Relaxed structures: I-4 ZnAl2Se4(100) on P41212 SiO2(001)

2 cells of ZnAl2Se4(100) on 5 of SiO2(001), with [001] along [120]; the film is strained by +2.1% and −0.1% in the plane and −0.9% along its normal. The learned potential PET-MAD placed the film on the substrate, for up to three pairs of terminations. DFT then relaxed up to 6 Å on each side of the interface, with the rest of the substrate held and the rest of the film rigid, and the same atoms of each slab alone.

The interface (28 Al, 110 O, 56 Se, 55 Si and 14 Zn atoms), relaxed in r2SCAN+rVV10:
263
Lattice="4.9536 9.9073 0 -9.9073 4.9536 0 0 0 51.84" pbc="T T F"
O -0.788 1.311 6.766
O -5.742 6.264 6.766
O -0.788 6.264 6.766
O -5.742 11.218 6.766
O -0.788 11.218 6.766
Si -9.432 5.897 7.511
Si -4.478 5.897 7.511
Si 0.475 5.897 7.511
Si -4.478 10.851 7.511
Si 0.475 10.851 7.511
O -8.805 4.433 7.678
O -3.851 4.433 7.678
O 1.103 4.433 7.678
O -3.851 9.386 7.678
O 1.103 9.386 7.678
O -3.611 1.916 8.447
O -8.564 6.87 8.447
O -3.611 6.87 8.447
O 1.343 6.87 8.447
O -3.611 11.824 8.447
Si -3.424 3.457 8.897
Si 1.529 3.457 8.897
Si -3.424 8.41 8.897
Si 1.529 8.41 8.897
Si -3.424 13.364 8.897
O -6.844 3.668 9.334
O -1.89 3.668 9.334
O -6.844 8.622 9.334
O -1.89 8.622 9.334
O 3.064 8.622 9.334
O -4.367 3.775 10.176
O 0.586 3.775 10.176
O -4.367 8.728 10.176
O 0.586 8.728 10.176
O -4.367 13.682 10.176
Si -5.907 3.99 10.609
Si -0.954 3.99 10.609
Si -5.907 8.944 10.609
Si -0.954 8.944 10.609
Si 4 8.944 10.609
O -6.117 5.529 11.048
O -1.163 5.529 11.048
O -6.117 10.483 11.048
O -1.163 10.483 11.048
O 3.79 10.483 11.048
O -1.302 3.046 11.867
O -6.256 7.999 11.867
O -1.303 7.999 11.867
O 3.651 7.999 11.867
O -1.303 12.953 11.867
Si -1.513 1.512 12.317
Si -6.466 6.466 12.317
Si -1.513 6.466 12.317
Si -6.466 11.42 12.317
Si -1.513 11.42 12.317
O -7.999 6.256 12.767
O -3.046 6.256 12.767
O 1.908 6.256 12.767
O -3.046 11.21 12.767
O 1.908 11.21 12.767
O -0.569 1.174 13.581
O -5.523 6.128 13.581
O -0.569 6.128 13.581
O -5.523 11.082 13.581
O -0.569 11.082 13.581
Si -8.943 5.918 14.031
Si -3.989 5.918 14.031
Si 0.964 5.918 14.031
Si -3.989 10.872 14.031
Si 0.964 10.872 14.031
O -8.733 4.385 14.481
O -3.779 4.385 14.481
O 1.174 4.385 14.481
O -3.779 9.338 14.481
O 1.174 9.338 14.481
O -3.651 1.908 15.295
O -8.605 6.862 15.295
O -3.651 6.862 15.295
O 1.302 6.862 15.295
O -3.651 11.815 15.295
Si -3.441 3.441 15.745
Si 1.512 3.441 15.745
Si -3.441 8.395 15.745
Si 1.513 8.395 15.745
Si -3.441 13.348 15.745
O -6.862 3.651 16.195
O -1.908 3.651 16.195
O -6.862 8.605 16.195
O -1.908 8.605 16.195
O 3.046 8.605 16.195
O -4.385 3.779 17.009
O 0.569 3.779 17.009
O -4.385 8.733 17.009
O 0.569 8.733 17.009
O -4.385 13.687 17.009
Si -5.918 3.989 17.459
Si -0.964 3.989 17.459
Si -5.918 8.943 17.459
Si -0.964 8.943 17.459
Si 3.989 8.943 17.459
O -6.128 5.523 17.909
O -1.174 5.523 17.909
O -6.128 10.476 17.909
O -1.174 10.476 17.909
O 3.779 10.476 17.909
O -1.302 3.046 18.723
O -6.256 7.999 18.723
O -1.303 7.999 18.723
O 3.651 7.999 18.723
O -1.303 12.953 18.723
Si -1.513 1.512 19.172
Si -6.466 6.466 19.172
Si -1.513 6.466 19.172
Si -6.466 11.42 19.172
Si -1.513 11.42 19.172
O -3.061 6.194 19.515
O -3.054 11.067 19.501
O 1.915 6.174 19.622
O -7.977 6.262 19.715
O 1.907 11.243 19.655
O -0.595 1.24 20.447
O -5.496 6.126 20.427
O -0.574 6.073 20.436
O -5.508 11.187 20.446
O -0.562 11.175 20.466
Si -3.953 5.883 20.814
Si -3.976 10.826 20.803
Si -9.001 5.9 20.919
Si 0.971 5.89 20.899
Si 0.974 10.969 20.949
O -3.737 4.375 21.345
O -4.029 9.282 21.267
O -4.019 14.232 21.251
O 1.154 9.435 21.409
O 1.201 4.386 21.474
O -3.34 11.768 21.943
O -3.451 6.816 22.014
O 1.296 6.898 22.099
O -3.57 2.011 22.22
O -8.755 6.822 22.237
Si -3.517 8.355 22.486
Si -3.471 13.292 22.451
Si 1.446 8.417 22.629
Si 1.437 3.383 22.72
Si -3.575 3.543 22.718
O -7.022 4.097 22.827
O -2.02 8.842 22.799
O 2.944 8.651 23.158
O -7.018 8.398 23.362
O -2.156 3.998 23.466
O -4.477 13.213 23.689
O -4.659 3.915 23.84
O -4.49 8.348 23.758
O 0.355 8.611 23.799
O 0.39 3.856 23.922
Si -1.073 9.36 24
Si -6.137 4.531 24.114
O -0.975 10.946 24.17
O -6.011 6.136 24.256
Si -0.968 4.519 24.355
Si -5.885 7.772 24.362
Si 3.974 8.243 24.358
Se 2.932 6.464 25.37
O -1.03 5.601 25.471
O 3.987 9.249 25.591
Se -2.129 13.293 25.815
O -6.02 8.265 25.859
Se 1.618 10.918 25.852
Al -0.788 11.213 25.947
Se -2.034 8.914 25.982
Al -1.028 6.891 26.799
Al 2.706 8.822 26.751
Al -6.015 9.638 26.922
Zn -8.416 4.475 27.582
Zn -3.486 2.02 27.991
Se 0.802 7.819 28.073
Se -4.254 10.478 28.155
Se 1.918 4.133 28.271
Se -2.905 6.487 28.258
Se -1.441 3.041 28.49
Se -6.496 5.591 28.467
Se 4.36 9.066 28.606
Se -0.743 11.539 28.564
Zn -3.591 8.687 29.574
Zn 1.486 6.095 29.683
Al -5.997 3.636 29.822
Al -7.248 7.424 29.824
Al -0.962 1.137 29.904
Al -2.24 4.869 29.855
Se -1.636 9.192 31.104
Se 2 10.372 31.064
Se -6.532 11.695 31.122
Se -2.967 12.864 31.093
Se -4.154 4.328 31.199
Se -0.376 5.437 31.219
Se -5.362 7.908 31.189
Se 0.818 1.892 31.265
Zn -3.536 2.366 32.518
Zn -8.489 4.843 32.518
Al -1.048 7.325 32.511
Al 2.662 8.563 32.525
Al -6.001 9.802 32.511
Al -2.291 11.039 32.525
Se 2.012 4.176 33.822
Se -2.941 6.653 33.822
Se -1.59 3.023 33.874
Se -6.544 5.499 33.874
Se 0.768 8.032 33.909
Se -4.186 10.509 33.909
Se 4.51 9.104 33.969
Se -0.444 11.58 33.969
Al -1.048 1.133 35.256
Al -6.001 3.61 35.256
Al -2.291 4.847 35.27
Zn 1.418 6.081 35.263
Al -7.245 7.324 35.27
Zn -3.536 8.558 35.263
Se 3.364 6.738 36.619
Se -1.59 9.215 36.619
Se 2.012 10.368 36.567
Se -2.941 12.845 36.567
Se 0.768 1.84 36.654
Se -4.186 4.317 36.654
Se -0.444 5.388 36.714
Se -5.398 7.865 36.714
Zn -3.536 2.366 38.008
Zn -8.489 4.843 38.008
Al -1.048 7.325 38.001
Al 2.662 8.563 38.015
Al -6.001 9.802 38.001
Al -2.291 11.039 38.015
Se 2.012 4.176 39.312
Se -2.941 6.653 39.312
Se -1.59 3.023 39.364
Se -6.544 5.499 39.364
Se 0.768 8.032 39.399
Se -4.186 10.509 39.399
Se 4.507 9.131 39.451
Se -0.446 11.608 39.451
Zn 1.419 6.052 40.739
Zn -3.535 8.529 40.739
Al -1.057 1.158 40.761
Al -6.01 3.635 40.761
Al -2.313 4.841 40.759
Al -7.266 7.318 40.759
Se 3.3 6.826 42.087
Se -1.653 9.303 42.087
Se 2.048 10.303 42.05
Se -2.905 12.78 42.05
Se 0.772 1.844 42.175
Se -4.181 4.321 42.175
Se -0.466 5.386 42.232
Se -5.419 7.863 42.232
Al -0.523 7.571 43.151
Al -5.476 10.047 43.151
Zn -4.066 2.109 43.256
Zn -9.019 4.586 43.256
Al 2.71 8.613 43.729
Al -2.244 11.089 43.729
Se 0.813 7.891 44.957
Se -4.14 10.368 44.957
Se 4.462 9.266 45.073
Se -0.492 11.743 45.073

The strained slab of I-4 ZnAl2Se4(100) alone (28 Al, 56 Se and 14 Zn atoms), relaxed in r2SCAN+rVV10:
98
Lattice="4.9536 9.9073 0 -9.9073 4.9536 0 0 0 33.6" pbc="T T F"
Se 2.11 10.405 7.002
Se -2.845 12.88 6.999
Se 3.197 6.666 7.118
Se -1.757 9.144 7.118
Al 2.646 8.616 8.352
Al -2.309 11.093 8.351
Zn -3.442 1.775 8.815
Zn -8.395 4.251 8.812
Al -1.194 7.888 8.922
Al -6.146 10.364 8.921
Se 1.979 4.137 9.832
Se -2.975 6.613 9.834
Se -1.6 3.005 9.891
Se -6.555 5.483 9.889
Se 0.863 8.01 9.998
Se 4.407 9.105 10.021
Se -4.09 10.486 9.998
Se -0.549 11.58 10.022
Al -1.037 1.137 11.31
Al -5.99 3.616 11.309
Al -2.298 4.815 11.305
Zn 1.366 6.031 11.332
Al -7.25 7.292 11.304
Zn -3.587 8.508 11.333
Se 2.001 10.372 12.615
Se -2.951 12.85 12.615
Se 0.774 1.845 12.707
Se -4.181 4.323 12.71
Se 3.34 6.716 12.657
Se -1.611 9.193 12.656
Se -0.479 5.365 12.771
Se -5.431 7.842 12.771
Zn -3.548 2.36 14.047
Zn -8.502 4.837 14.047
Al -1.06 7.319 14.039
Al -6.014 9.796 14.039
Al 2.65 8.556 14.054
Al -2.304 11.033 14.054
Se -1.603 3.017 15.403
Se 2 4.17 15.35
Se -6.557 5.493 15.403
Se -2.954 6.647 15.35
Se 0.755 8.026 15.438
Se -4.198 10.503 15.438
Se 4.497 9.098 15.498
Se -0.457 11.574 15.498
Al -1.06 1.127 16.784
Al -6.014 3.604 16.784
Al -2.304 4.841 16.799
Zn 1.405 6.075 16.792
Al -7.258 7.318 16.799
Zn -3.548 8.552 16.792
Se 3.351 6.732 18.148
Se -1.603 9.209 18.148
Se 2 10.362 18.095
Se -2.954 12.839 18.095
Se 0.755 1.834 18.183
Se -4.198 4.311 18.183
Se -0.457 5.382 18.243
Se -5.411 7.859 18.243
Zn -3.548 2.36 19.537
Zn -8.502 4.837 19.537
Al -1.06 7.319 19.529
Al 2.65 8.556 19.544
Al -6.014 9.796 19.529
Al -2.304 11.033 19.544
Se 2 4.17 20.84
Se -2.954 6.647 20.84
Se -1.603 3.017 20.893
Se -6.557 5.493 20.893
Se 0.755 8.026 20.928
Se -4.198 10.503 20.928
Se 4.495 9.125 20.979
Se -0.459 11.602 20.979
Al -1.069 1.152 22.29
Al -6.023 3.629 22.29
Al -2.325 4.835 22.287
Zn 1.406 6.046 22.268
Al -7.279 7.312 22.287
Zn -3.548 8.523 22.268
Se 3.288 6.82 23.615
Se -1.666 9.296 23.615
Se 2.036 10.297 23.578
Se -2.918 12.774 23.578
Se 0.76 1.838 23.703
Se -4.194 4.315 23.703
Se -0.478 5.38 23.76
Se -5.432 7.857 23.76
Al -0.536 7.564 24.679
Al -5.489 10.041 24.679
Zn -4.079 2.103 24.785
Zn -9.032 4.58 24.785
Al 2.697 8.606 25.257
Al -2.256 11.083 25.257
Se 0.801 7.885 26.485
Se -4.153 10.362 26.485
Se 4.449 9.26 26.601
Se -0.504 11.737 26.601

The interface (28 Al, 110 O, 56 Se, 55 Si and 14 Zn atoms), relaxed in r2SCAN+rVV10:
263
Lattice="4.9536 9.9073 0 -9.9073 4.9536 0 0 0 51.84" pbc="T T F"
O -1.911 1.301 6.625
O -6.865 6.255 6.625
O -1.911 6.255 6.625
O 3.043 6.255 6.625
O -1.911 11.208 6.625
Si -8.001 5.896 7.551
Si -3.047 5.896 7.551
Si 1.906 5.896 7.551
Si -3.047 10.85 7.551
Si 1.906 10.85 7.551
O -8.646 4.457 7.85
O -3.693 4.457 7.85
O 1.261 4.457 7.85
O -3.693 9.41 7.85
O 1.261 9.41 7.85
O -3.732 1.936 8.622
O -8.686 6.889 8.622
O -3.732 6.889 8.622
O 1.221 6.889 8.622
O -3.732 11.843 8.622
Si -3.45 3.454 9.097
Si 1.504 3.454 9.097
Si -3.45 8.407 9.097
Si 1.504 8.407 9.097
Si -3.45 13.361 9.097
O -6.868 3.633 9.57
O -1.915 3.633 9.57
O -6.868 8.587 9.57
O -1.915 8.587 9.57
O 3.039 8.587 9.57
O -4.394 3.786 10.358
O 0.56 3.786 10.358
O -4.394 8.74 10.358
O 0.56 8.74 10.358
O -4.394 13.693 10.358
Si -5.921 3.989 10.825
Si -0.968 3.989 10.825
Si -5.922 8.943 10.825
Si -0.968 8.943 10.825
Si 3.986 8.942 10.825
O -6.139 5.525 11.268
O -1.185 5.525 11.268
O -6.139 10.479 11.268
O -1.185 10.478 11.268
O 3.769 10.479 11.268
O -1.302 3.046 12.09
O -6.256 7.999 12.09
O -1.303 7.999 12.09
O 3.651 7.999 12.09
O -1.303 12.953 12.09
Si -1.513 1.512 12.54
Si -6.466 6.466 12.54
Si -1.513 6.466 12.54
Si -6.466 11.42 12.54
Si -1.513 11.42 12.54
O -7.999 6.256 12.989
O -3.046 6.256 12.989
O 1.908 6.256 12.989
O -3.046 11.21 12.989
O 1.908 11.21 12.989
O -0.569 1.174 13.803
O -5.523 6.128 13.803
O -0.569 6.128 13.803
O -5.523 11.082 13.803
O -0.569 11.082 13.803
Si -8.943 5.918 14.253
Si -3.989 5.918 14.253
Si 0.964 5.918 14.253
Si -3.989 10.872 14.253
Si 0.964 10.872 14.253
O -8.733 4.385 14.703
O -3.779 4.385 14.703
O 1.174 4.385 14.703
O -3.779 9.338 14.703
O 1.174 9.338 14.703
O -3.651 1.908 15.517
O -8.605 6.862 15.517
O -3.651 6.862 15.517
O 1.302 6.862 15.517
O -3.651 11.815 15.517
Si -3.441 3.441 15.967
Si 1.512 3.441 15.967
Si -3.441 8.395 15.967
Si 1.513 8.395 15.967
Si -3.441 13.348 15.967
O -6.862 3.651 16.417
O -1.908 3.651 16.417
O -6.862 8.605 16.417
O -1.908 8.605 16.417
O 3.046 8.605 16.417
O -4.385 3.779 17.231
O 0.569 3.779 17.231
O -4.385 8.733 17.231
O 0.569 8.733 17.231
O -4.385 13.687 17.231
Si -5.918 3.989 17.681
Si -0.964 3.989 17.681
Si -5.918 8.943 17.681
Si -0.964 8.943 17.681
Si 3.989 8.943 17.681
O -6.128 5.523 18.131
O -1.174 5.523 18.131
O -6.128 10.476 18.131
O -1.174 10.476 18.131
O 3.779 10.476 18.131
O -1.302 3.046 18.945
O -6.256 7.999 18.945
O -1.303 7.999 18.945
O 3.651 7.999 18.945
O -1.303 12.953 18.945
Si -1.513 1.512 19.395
Si -6.466 6.466 19.395
Si -1.513 6.466 19.395
Si -6.466 11.42 19.395
Si -1.513 11.42 19.395
O -3.067 6.226 19.726
O 1.902 6.207 19.821
O -8 6.344 19.857
O 1.948 10.944 19.85
O -3.034 11.123 19.857
O -0.535 11.004 20.634
O -0.595 1.372 20.7
O -5.492 6.166 20.669
O -0.583 6.167 20.676
O -5.532 11.203 20.685
Si 0.952 5.869 21.079
Si -8.98 6.034 21.095
Si -3.93 5.958 21.058
Si 0.983 10.725 21.137
Si -4.009 10.922 21.13
O -3.969 14.347 21.329
O 1.064 4.314 21.492
O -3.699 4.436 21.53
O -4.063 9.415 21.695
O 1.104 9.287 21.913
O -3.53 1.883 22.238
O -3.36 6.96 22.198
O -3.526 11.956 22.279
O 1.397 6.735 22.364
O -8.619 6.88 22.435
Si -3.519 3.395 22.749
Si -3.651 13.516 22.656
Si 1.359 3.495 22.854
Si -3.552 8.421 22.859
Si 1.242 8.164 23.087
O -7.229 4.252 23.207
O -7.054 8.836 23.348
O -2.09 3.596 23.443
O -2.215 9.161 23.408
O -4.771 3.535 23.738
O -4.829 13.74 23.735
O -4.642 8.121 24.04
O 0.369 3.893 24.062
O -0.035 8.079 24.083
O 2.543 8.337 24.061
Si -6.232 3.759 24.36
Si -6.026 8.766 24.577
Si -1.106 3.732 24.719
Si 3.998 8.076 24.685
Si -1.208 9.046 24.684
Se -5.033 10.852 24.887
O -1.9 12.415 25.145
Se 0.302 10.582 25.639
Se -2.226 5.587 25.657
O -1.202 2.692 25.896
O -6.65 8.095 25.873
O -2.161 8.688 25.906
Se -5.602 4.953 26.155
O -5.645 13.344 26.235
Al -1.052 12.386 26.725
Al -6.534 6.899 27.121
Al -2.483 7.479 27.076
Al -4.899 11.995 27.087
Zn -2.009 3.706 27.336
Zn 0.719 9.289 27.595
Se -8.494 6.074 28.304
Se -2.811 11.987 28.3
Se -4.547 7.293 28.401
Se -4.005 3.089 28.475
Se 0.055 4.599 28.523
Se -6.433 10.877 28.517
Se 2.81 9.658 28.65
Se -1.053 8.288 28.806
Zn -7.932 4.104 29.769
Al 0.746 2.79 29.894
Zn -5.364 9.075 29.869
Al -3.009 1.566 29.978
Al -0.43 6.363 30.05
Al 3.157 7.734 30.045
Se -6.009 4.661 31.237
Se -2.46 5.877 31.235
Se -1.08 2.084 31.323
Se -7.304 8.386 31.297
Se -3.467 9.656 31.282
Se 0.02 10.831 31.257
Se -4.85 13.364 31.333
Se 1.408 6.966 31.468
Al -5.463 2.787 32.673
Zn -1.755 4.026 32.666
Al -6.696 6.505 32.659
Al -2.986 7.741 32.673
Zn 0.722 8.979 32.666
Al -4.22 11.458 32.659
Se 0.195 4.668 34.022
Se -8.615 5.906 33.97
Se 2.672 9.621 34.022
Se -6.138 10.86 33.97
Se -3.66 3.463 34.117
Se -4.82 7.029 34.057
Se -1.184 8.416 34.117
Se -2.343 11.982 34.057
Al -2.981 1.551 35.404
Al 0.729 2.787 35.418
Zn -7.947 4.026 35.411
Al -0.504 6.505 35.404
Al 3.206 7.741 35.418
Zn -5.47 8.979 35.411
Se -2.423 5.906 36.715
Se 0.054 10.86 36.715
Se -1.104 2.075 36.802
Se -5.997 4.668 36.767
Se 1.372 7.029 36.802
Se -3.52 9.621 36.767
Se -7.376 8.416 36.862
Se -4.899 13.37 36.862
Al -6.696 6.505 38.149
Al -4.22 11.458 38.149
Al -5.463 2.787 38.163
Zn -1.755 4.026 38.156
Al -2.986 7.741 38.163
Zn 0.722 8.979 38.156
Se 0.195 4.668 39.512
Se -8.615 5.906 39.46
Se -4.82 7.029 39.547
Se 2.672 9.621 39.512
Se -6.138 10.86 39.46
Se -2.343 11.982 39.547
Se -3.646 3.439 39.598
Se -1.169 8.393 39.598
Al -2.973 1.526 40.909
Al 0.708 2.78 40.907
Zn -7.964 4.049 40.887
Al -0.497 6.48 40.909
Al 3.185 7.733 40.907
Zn -5.487 9.003 40.887
Se -5.995 4.559 42.234
Se -2.433 5.98 42.198
Se -3.518 9.513 42.234
Se 0.044 10.934 42.198
Se -1.098 2.074 42.322
Se 1.379 7.028 42.322
Se -7.394 8.405 42.38
Se -4.918 13.359 42.38
Al -6.129 6.623 43.298
Al -3.653 11.577 43.298
Zn -2.334 3.913 43.404
Zn 0.143 8.867 43.404
Al -5.395 2.776 43.876
Al -2.918 7.73 43.876
Se -4.868 7.169 45.105
Se -2.391 12.122 45.105
Se -3.601 3.304 45.221
Se -1.124 8.258 45.221
